Relaxed surfaces of Nb24As17S10 (Cm)

Miller indices refer to the conventional cell with roughly a = 5.9 Å, b = 10.2 Å, c = 30.0 Å, beta = 91.5°. A slab's termination, or an adsorbate's site, needn't be the most stable one. Unless it was free, the lattice is the bulk crystal's, which may come from another functional.

A (001) slab (17 As, 24 Nb and 10 S atoms), relaxed in r2SCAN with the first 33 atoms held:
51
Lattice="5.8793 0 0 -2.9397 5.0917 0 0 0 42.1113" pbc="T T F"
Nb 3.927 0 12.377
Nb 0.976 1.692 12.375
Nb 3.916 3.399 12.375
As 0 0 14.099
As 2.939 1.698 14.102
As -0.001 3.394 14.102
Nb 3.92 0 15.842
Nb 0.979 1.697 15.843
Nb 3.919 3.395 15.843
As 0 0 17.576
As 2.939 1.697 17.574
As 0 3.395 17.574
Nb 3.919 0 19.318
Nb 0.98 1.698 19.318
Nb -1.96 3.394 19.318
As 0 0 21.056
As 2.94 1.697 21.056
As 0 3.394 21.056
Nb 3.919 0 22.793
Nb 0.98 1.698 22.794
Nb -1.959 3.394 22.794
As 0 0 24.535
As 2.94 1.697 24.538
As 0 3.394 24.538
Nb 3.92 0 26.269
Nb 0.98 1.697 26.269
Nb -1.96 3.395 26.269
As 0 0 28.013
As 2.941 1.697 28.009
As 0.001 3.395 28.009
Nb 3.925 0 29.737
Nb 0.977 1.692 29.735
Nb -1.962 3.4 29.735
As -0.001 0 7.389
S 2.939 1.697 7.577
S 0 3.395 7.577
Nb 3.911 0 9.091
Nb 0.984 1.705 9.092
Nb -1.956 3.387 9.092
S 0 0 10.716
S 2.94 1.697 10.78
S 0 3.395 10.78
S 2.94 1.698 31.332
S 0 3.394 31.332
S 0 0 31.395
Nb 3.911 0 33.02
Nb 0.984 1.704 33.02
Nb -1.955 3.387 33.02
S 2.94 1.697 34.535
S 0 3.394 34.535
As 0.001 0 34.722
